Relaxed surfaces of Ba3Mg2As2F4 (I4/mmm)

Miller indices refer to the conventional cell with roughly a = 4.4 Å, c = 24.8 Å. A slab's termination, or an adsorbate's site, needn't be the most stable one. Unless it was free, the lattice is the bulk crystal's, which may come from another functional.

A (105) slab (8 As, 12 Ba, 16 F and 8 Mg atoms), relaxed in r2SCAN:
44
Lattice="4.3866 0 0 -2.1933 16.8091 0 0 0 27.7722" pbc="T T F"
F 0 1.21 8.059
Mg 2.193 11.584 8.177
F 2.193 5.054 8.314
As 2.193 9.032 8.761
Ba 2.193 15.5 8.751
Ba 2.193 2.504 8.92
As 0 12.818 8.883
Ba 0 6.24 9.179
F 0 16.649 9.569
Mg 0 10.159 9.68
F 0 3.651 9.896
F 2.193 15.272 11.277
Mg 2.193 8.789 11.39
F 2.193 2.212 11.507
Ba 2.193 12.645 11.897
As 2.193 6.173 12.045
Ba 0 16.464 12.28
As 0 9.951 12.431
Ba 0 3.402 12.547
F 0 13.849 12.864
Mg 0 7.344 13.055
F 0 0.805 13.226
F 2.193 12.417 14.546
Mg 2.193 5.878 14.717
F 0 16.183 14.908
Ba 2.193 9.82 15.225
As 2.193 3.272 15.342
Ba 0 13.568 15.492
As 0 7.049 15.727
Ba 0 0.577 15.875
F 0 11.01 16.266
Mg 0 4.434 16.382
F 2.193 14.76 16.495
F 2.193 9.571 17.876
Mg 2.193 3.064 18.093
F 0 13.383 18.204
Ba 2.193 6.982 18.593
As 2.193 0.405 18.889
Ba 0 10.718 18.852
As 0 4.19 19.012
Ba 2.193 14.531 19.022
F 0 8.168 19.459
Mg 0 1.638 19.595
F 2.193 12.012 19.714

A (103) slab (6 As, 9 Ba, 12 F and 6 Mg atoms), relaxed in r2SCAN:
33
Lattice="4.3866 0 0 -2.1933 14.3379 0 0 0 26.9565" pbc="T T F"
As 0 4.163 7.925
F 0 0.235 8.404
Mg 2.193 5.255 8.502
Ba 2.193 1.587 8.936
F 0 10.841 9.086
Ba 2.193 12.278 9.6
Ba 0 8.541 10.277
F 0 13.624 10.304
Mg 0 4.608 10.496
F 2.193 9.843 10.834
As 2.193 6.05 11.172
As 0 2.255 11.832
F 2.193 12.645 12.197
Mg 2.193 3.649 12.477
F 0 8.949 12.807
Ba 0 14.063 12.905
Ba 2.193 10.312 13.478
Ba 0 6.56 14.052
F 0 11.674 14.149
Mg 0 2.637 14.479
F 2.193 7.979 14.759
As 2.193 4.03 15.125
As 0 0.235 15.785
F 2.193 10.78 16.123
Mg 2.193 1.678 16.46
F 0 6.999 16.653
Ba 0 12.082 16.68
Ba 2.193 8.345 17.356
F 0 9.782 17.871
Ba 0 4.698 18.021
Mg 0 1.03 18.455
F 2.193 6.05 18.553
As 2.193 2.122 19.032

A (107) slab (8 As, 12 Ba, 16 F and 8 Mg atoms), relaxed in r2SCAN with the first 17 atoms held:
44
Lattice="4.3866 0 0 -2.1933 19.95 0 0 0 26.5256" pbc="T T F"
F 0 0.673 11.18
F 2.193 15.291 11.623
As 0 9.809 11.886
Ba 2.193 12.64 11.864
Mg 0 7.138 12.102
F 0 18.935 12.58
Ba 0 16.269 12.802
F 0 13.603 13.023
Mg 2.193 5.45 13.502
As 2.193 2.779 13.718
Ba 2.193 19.897 13.74
F 2.193 17.247 13.981
F 2.193 11.915 14.424
As 0 6.433 14.687
Ba 2.193 9.264 14.665
Mg 0 3.762 14.903
F 0 15.559 15.381
Mg 2.193 12.154 7.959
As 2.193 9.533 8.141
F 0 4.534 8.388
Ba 0 6.899 8.408
As 0 13.25 8.853
F 2.193 18.481 8.966
Ba 2.193 15.919 9.158
Mg 0 10.533 9.251
F 2.193 2.193 9.761
Ba 0 19.635 10.03
F 0 16.877 10.189
Ba 0 3.3 10.613
Mg 2.193 8.895 10.736
As 2.193 6.219 10.916
F 0 10.112 15.807
Ba 0 12.886 15.784
Mg 2.193 2.076 16.33
Ba 2.193 16.596 16.438
F 2.193 14.093 16.625
As 0 19.272 16.692
F 2.193 8.542 17.314
As 0 3.036 17.473
Ba 2.193 5.713 17.483
Mg 0 0.423 17.592
F 0 11.758 18.126
Ba 0 9.363 18.222
F 0 6.786 18.565

A (1 1 10) slab (12 As, 18 Ba, 24 F and 12 Mg atoms), relaxed in r2SCAN:
66
Lattice="6.2036 0 0 0 20.0702 0 0 0 26.403" pbc="T T F"
As 0 18.458 8.049
Ba 0 6.171 8.05
F 1.43 8.266 8.149
F 4.774 8.266 8.149
Mg 1.405 0.557 8.401
Mg 4.799 0.557 8.401
Ba 0 10.513 8.408
As 0 2.743 8.485
F 1.439 12.66 8.515
F 4.764 12.66 8.515
Ba 0 14.791 8.79
Ba 3.102 3.62 9.957
F 1.609 5.885 9.977
F 4.595 5.885 9.977
As 3.102 15.93 10.082
Mg 1.553 18.108 10.143
Mg 4.651 18.108 10.143
Ba 3.102 8.142 10.203
As 3.102 0.267 10.399
F 1.531 10.277 10.444
F 4.672 10.277 10.444
Ba 3.102 12.481 10.534
Ba 0 1.339 11.885
As 0 13.561 11.984
F 1.565 3.508 12.083
F 4.639 3.508 12.083
Ba 0 5.676 12.177
Mg 1.554 15.747 12.239
Mg 4.65 15.747 12.239
F 1.53 7.856 12.361
F 4.673 7.856 12.361
As 0 17.916 12.404
Ba 0 10.044 12.638
Ba 3.102 19.007 13.765
F 1.571 1.124 14.042
F 4.632 1.124 14.042
As 3.102 11.134 14
Ba 3.102 3.305 14.226
Mg 1.548 13.304 14.164
Mg 4.656 13.304 14.164
F 1.537 5.472 14.32
F 4.667 5.472 14.32
As 3.102 15.49 14.419
Ba 3.102 7.642 14.518
Ba 0 16.57 15.869
As 0 8.714 16.004
F 1.571 18.774 15.959
F 4.633 18.774 15.959
Ba 0 0.839 16.2
Mg 1.549 10.943 16.26
Mg 4.655 10.943 16.26
As 0 13.121 16.321
F 1.493 3.095 16.426
F 4.71 3.095 16.426
Ba 0 5.36 16.446
Ba 3.102 14.26 17.613
As 3.102 6.237 17.918
F 1.662 16.39 17.888
F 4.541 16.39 17.888
Mg 1.697 8.423 18.002
Mg 4.507 8.423 18.002
Ba 3.102 18.538 17.995
F 1.672 0.714 18.254
F 4.532 0.714 18.254
Ba 3.102 2.81 18.353
As 3.102 10.593 18.354
